Relaxed crystal structures

Cs2AuSbCl6 (Fm-3m), relaxed in r2SCAN+rVV10:
{"group": "Fm-3m", "cell": {"a": 10.605}, "sites": [["Cs", "8c", 0.25, 0.25, 0.25], ["Au", "4a", 0, 0, 0], ["Sb", "4b", 0.5, 0.5, 0.5], ["Cl", "24e", 0.2507, 0, 0]]}

Cs2AgSbCl6 (P4/mmm), relaxed in r2SCAN+rVV10:
{"group": "P4/mmm", "cell": {"a": 7.55, "c": 5.272}, "sites": [["Cs", "2e", 0, 0.5, 0.5], ["Ag", "1a", 0, 0, 0], ["Sb", "1c", 0.5, 0.5, 0], ["Cl", "1b", 0, 0, 0.5], ["Cl", "1d", 0.5, 0.5, 0.5], ["Cl", "4j", 0.2554, 0.2554, 0]]}

Cs2AgSbCl6 (P4mm), relaxed in r2SCAN+rVV10:
{"group": "P4mm", "cell": {"a": 7.533, "c": 5.309}, "sites": [["Cs", "2c", 0.5, 0, 0.5], ["Ag", "1a", 0, 0, 0.003], ["Sb", "1b", 0.5, 0.5, 0.9895], ["Cl", "1a", 0, 0, 0.5039], ["Cl", "1b", 0.5, 0.5, 0.4601], ["Cl", "4d", 0.2552, 0.2552, 0.0047]]}

Cs2AgAsBr6 (P4mm), relaxed in r2SCAN+rVV10:
{"group": "P4mm", "cell": {"a": 7.764, "c": 5.405}, "sites": [["Cs", "2c", 0.5, 0, 0.5], ["Ag", "1a", 0, 0, 0.0063], ["As", "1b", 0.5, 0.5, 0.0234], ["Br", "1a", 0, 0, 0.5064], ["Br", "1b", 0.5, 0.5, 0.4723], ["Br", "4d", 0.2598, 0.2598, -0.0007]]}

Cs2AgAsCl6 (P4mm), relaxed in r2SCAN+rVV10:
{"group": "P4mm", "cell": {"a": 7.408, "c": 5.139}, "sites": [["Cs", "2c", 0.5, 0, 0.5], ["Ag", "1a", 0, 0, 0.0029], ["As", "1b", 0.5, 0.5, 0.0101], ["Cl", "1a", 0, 0, 0.5034], ["Cl", "1b", 0.5, 0.5, 0.4526], ["Cl", "4d", 0.2632, 0.2632, 0]]}

Cs2AgAsCl6 (Amm2), relaxed in r2SCAN+rVV10:
{"group": "Amm2", "cell": {"a": 10.668, "b": 7.339, "c": 7.427}, "sites": [["Cs", "4c", 0.2173, 0, 0.5], ["Ag", "2a", 0, 0, 0.0015], ["As", "2b", 0.5, 0, 0.0128], ["Cl", "4c", 0.2699, 0, 0.0022], ["Cl", "4d", 0, 0.2506, 0.2512], ["Cl", "4e", 0.5, 0.2355, 0.2112]]}

Fr2AgAsBr6 (P4mm), relaxed in r2SCAN+rVV10:
{"group": "P4mm", "cell": {"a": 7.802, "c": 5.436}, "sites": [["Fr", "2c", 0.5, 0, 0.5], ["Ag", "1a", 0, 0, 0.0072], ["As", "1b", 0.5, 0.5, 0.025], ["Br", "1a", 0, 0, 0.5072], ["Br", "1b", 0.5, 0.5, 0.4708], ["Br", "4d", 0.2604, 0.2604, 0.9993]]}
